Relaxed structures: AlSb

Biaxial strain was applied to AlSb in the (0001) plane. Positive strain is tensile. The atoms and the rest of the lattice relaxed, so that the only stress is the imposed one.

AlSb (P63/mmc), relaxed in LDA (VASP):
{"group": "P6_3/mmc", "cell": {"a": 4.035, "c": 6.456}, "sites": [["Al", "2a", 0, 0, 0], ["Sb", "2c", "1/3", "2/3", 0.25]]}

AlSb (P63/mmc), relaxed in rMS-RPBEl (VASP):
{"group": "P6_3/mmc", "cell": {"a": 4.115, "c": 6.413}, "sites": [["Al", "2a", 0, 0, 0], ["Sb", "2c", "1/3", "2/3", 0.25]]}

AlSb (P63/mmc), relaxed in HSE06 (our DFT code):
{"group": "P6_3/mmc", "cell": {"a": 4.078, "c": 6.422}, "sites": [["Al", "2a", 0, 0, 0], ["Sb", "2c", "1/3", "2/3", 0.25]]}

AlSb (P63/mmc), relaxed in HSEsol (our DFT code):
{"group": "P6_3/mmc", "cell": {"a": 4.046, "c": 6.39}, "sites": [["Al", "2a", 0, 0, 0], ["Sb", "2c", "1/3", "2/3", 0.25]]}

AlSb (P63/mmc), -2% biaxial strain in the (0001) plane, relaxed in PBEsol (our DFT code):
{"group": "P6_3/mmc", "cell": {"a": 3.989, "c": 6.59}, "sites": [["Al", "2a", 0, 0, 0], ["Sb", "2c", "1/3", "2/3", 0.25]]}

AlSb (P63/mmc), -2% biaxial strain in the (0001) plane, relaxed in LDA (VASP):
{"group": "P6_3/mmc", "cell": {"a": 3.955, "c": 6.607}, "sites": [["Al", "2a", 0, 0, 0], ["Sb", "2c", "1/3", "2/3", 0.25]]}

AlSb (P63/mmc), -2% biaxial strain in the (0001) plane, relaxed in r2SCAN (our DFT code):
{"group": "P6_3/mmc", "cell": {"a": 4.029, "c": 6.548}, "sites": [["Al", "2a", 0, 0, 0], ["Sb", "2c", "1/3", "2/3", 0.25]]}

AlSb (P63/mmc), -2% biaxial strain in the (0001) plane, relaxed in rMS-RPBEl (VASP):
{"group": "P6_3/mmc", "cell": {"a": 4.033, "c": 6.586}, "sites": [["Al", "2a", 0, 0, 0], ["Sb", "2c", "1/3", "2/3", 0.25]]}

AlSb (P63/mmc), -2% biaxial strain in the (0001) plane, relaxed in HSE06 (our DFT code):
{"group": "P6_3/mmc", "cell": {"a": 3.996, "c": 6.531}, "sites": [["Al", "2a", 0, 0, 0], ["Sb", "2c", "1/3", "2/3", 0.25]]}

AlSb (P63/mmc), -2% biaxial strain in the (0001) plane, relaxed in HSEsol (our DFT code):
{"group": "P6_3/mmc", "cell": {"a": 3.965, "c": 6.508}, "sites": [["Al", "2a", 0, 0, 0], ["Sb", "2c", "1/3", "2/3", 0.25]]}

AlSb (P63/mmc), -1% biaxial strain in the (0001) plane, relaxed in PBEsol (our DFT code):
{"group": "P6_3/mmc", "cell": {"a": 4.029, "c": 6.518}, "sites": [["Al", "2a", 0, 0, 0], ["Sb", "2c", "1/3", "2/3", 0.25]]}

AlSb (P63/mmc), -1% biaxial strain in the (0001) plane, relaxed in LDA (VASP):
{"group": "P6_3/mmc", "cell": {"a": 3.995, "c": 6.535}, "sites": [["Al", "2a", 0, 0, 0], ["Sb", "2c", "1/3", "2/3", 0.25]]}

AlSb (P63/mmc), -1% biaxial strain in the (0001) plane, relaxed in r2SCAN (our DFT code):
{"group": "P6_3/mmc", "cell": {"a": 4.071, "c": 6.453}, "sites": [["Al", "2a", 0, 0, 0], ["Sb", "2c", "1/3", "2/3", 0.25]]}

AlSb (P63/mmc), -1% biaxial strain in the (0001) plane, relaxed in rMS-RPBEl (VASP):
{"group": "P6_3/mmc", "cell": {"a": 4.074, "c": 6.5}, "sites": [["Al", "2a", 0, 0, 0], ["Sb", "2c", "1/3", "2/3", 0.25]]}

AlSb (P63/mmc), -1% biaxial strain in the (0001) plane, relaxed in HSE06 (our DFT code):
{"group": "P6_3/mmc", "cell": {"a": 4.037, "c": 6.47}, "sites": [["Al", "2a", 0, 0, 0], ["Sb", "2c", "1/3", "2/3", 0.25]]}

AlSb (P63/mmc), -1% biaxial strain in the (0001) plane, relaxed in HSEsol (our DFT code):
{"group": "P6_3/mmc", "cell": {"a": 4.006, "c": 6.438}, "sites": [["Al", "2a", 0, 0, 0], ["Sb", "2c", "1/3", "2/3", 0.25]]}

AlSb (P63/mmc), +1% biaxial strain in the (0001) plane, relaxed in PBEsol (our DFT code):
{"group": "P6_3/mmc", "cell": {"a": 4.111, "c": 6.352}, "sites": [["Al", "2a", 0, 0, 0], ["Sb", "2c", "1/3", "2/3", 0.25]]}

AlSb (P63/mmc), +1% biaxial strain in the (0001) plane, relaxed in LDA (VASP):
{"group": "P6_3/mmc", "cell": {"a": 4.076, "c": 6.367}, "sites": [["Al", "2a", 0, 0, 0], ["Sb", "2c", "1/3", "2/3", 0.25]]}

AlSb (P63/mmc), +1% biaxial strain in the (0001) plane, relaxed in r2SCAN (our DFT code):
{"group": "P6_3/mmc", "cell": {"a": 4.153, "c": 6.293}, "sites": [["Al", "2a", 0, 0, 0], ["Sb", "2c", "1/3", "2/3", 0.25]]}

AlSb (P63/mmc), +1% biaxial strain in the (0001) plane, relaxed in rMS-RPBEl (VASP):
{"group": "P6_3/mmc", "cell": {"a": 4.156, "c": 6.332}, "sites": [["Al", "2a", 0, 0, 0], ["Sb", "2c", "1/3", "2/3", 0.25]]}

AlSb (P63/mmc), +1% biaxial strain in the (0001) plane, relaxed in HSE06 (our DFT code):
{"group": "P6_3/mmc", "cell": {"a": 4.119, "c": 6.364}, "sites": [["Al", "2a", 0, 0, 0], ["Sb", "2c", "1/3", "2/3", 0.25]]}

AlSb (P63/mmc), +1% biaxial strain in the (0001) plane, relaxed in HSEsol (our DFT code):
{"group": "P6_3/mmc", "cell": {"a": 4.087, "c": 6.337}, "sites": [["Al", "2a", 0, 0, 0], ["Sb", "2c", "1/3", "2/3", 0.25]]}

AlSb (P63/mmc), +2% biaxial strain in the (0001) plane, relaxed in PBEsol (our DFT code):
{"group": "P6_3/mmc", "cell": {"a": 4.151, "c": 6.26}, "sites": [["Al", "2a", 0, 0, 0], ["Sb", "2c", "1/3", "2/3", 0.25]]}

AlSb (P63/mmc), +2% biaxial strain in the (0001) plane, relaxed in LDA (VASP):
{"group": "P6_3/mmc", "cell": {"a": 4.116, "c": 6.295}, "sites": [["Al", "2a", 0, 0, 0], ["Sb", "2c", "1/3", "2/3", 0.25]]}

AlSb (P63/mmc), +2% biaxial strain in the (0001) plane, relaxed in r2SCAN (our DFT code):
{"group": "P6_3/mmc", "cell": {"a": 4.194, "c": 6.231}, "sites": [["Al", "2a", 0, 0, 0], ["Sb", "2c", "1/3", "2/3", 0.25]]}

AlSb (P63/mmc), +2% biaxial strain in the (0001) plane, relaxed in rMS-RPBEl (VASP):
{"group": "P6_3/mmc", "cell": {"a": 4.197, "c": 6.248}, "sites": [["Al", "2a", 0, 0, 0], ["Sb", "2c", "1/3", "2/3", 0.25]]}

AlSb (P63/mmc), +2% biaxial strain in the (0001) plane, relaxed in HSE06 (our DFT code):
{"group": "P6_3/mmc", "cell": {"a": 4.16, "c": 6.26}, "sites": [["Al", "2a", 0, 0, 0], ["Sb", "2c", "1/3", "2/3", 0.25]]}

AlSb (P63/mmc), +2% biaxial strain in the (0001) plane, relaxed in HSEsol (our DFT code):
{"group": "P6_3/mmc", "cell": {"a": 4.127, "c": 6.232}, "sites": [["Al", "2a", 0, 0, 0], ["Sb", "2c", "1/3", "2/3", 0.25]]}

AlSb (P63/mmc), +2% biaxial strain in the (0001) plane, other dimensions held, relaxed in PBEsol (our DFT code):
{"group": "P6_3/mmc", "cell": {"a": 4.151, "c": 6.421}, "sites": [["Al", "2a", 0, 0, 0], ["Sb", "2c", "1/3", "2/3", 0.25]]}

AlSb (P63/mmc), +2% biaxial strain in the (0001) plane, other dimensions held, relaxed in LDA (VASP):
{"group": "P6_3/mmc", "cell": {"a": 4.116, "c": 6.456}, "sites": [["Al", "2a", 0, 0, 0], ["Sb", "2c", "1/3", "2/3", 0.25]]}

AlSb (P63/mmc), +2% biaxial strain in the (0001) plane, other dimensions held, relaxed in r2SCAN (our DFT code):
{"group": "P6_3/mmc", "cell": {"a": 4.194, "c": 6.382}, "sites": [["Al", "2a", 0, 0, 0], ["Sb", "2c", "1/3", "2/3", 0.25]]}

AlSb (P63/mmc), +2% biaxial strain in the (0001) plane, other dimensions held, relaxed in rMS-RPBEl (VASP):
{"group": "P6_3/mmc", "cell": {"a": 4.197, "c": 6.415}, "sites": [["Al", "2a", 0, 0, 0], ["Sb", "2c", "1/3", "2/3", 0.25]]}

AlSb (P63/mmc), +2% biaxial strain in the (0001) plane, other dimensions held, relaxed in HSE06 (our DFT code):
{"group": "P6_3/mmc", "cell": {"a": 4.16, "c": 6.422}, "sites": [["Al", "2a", 0, 0, 0], ["Sb", "2c", "1/3", "2/3", 0.25]]}

AlSb (P63/mmc), +2% biaxial strain in the (0001) plane, other dimensions held, relaxed in HSEsol (our DFT code):
{"group": "P6_3/mmc", "cell": {"a": 4.127, "c": 6.39}, "sites": [["Al", "2a", 0, 0, 0], ["Sb", "2c", "1/3", "2/3", 0.25]]}
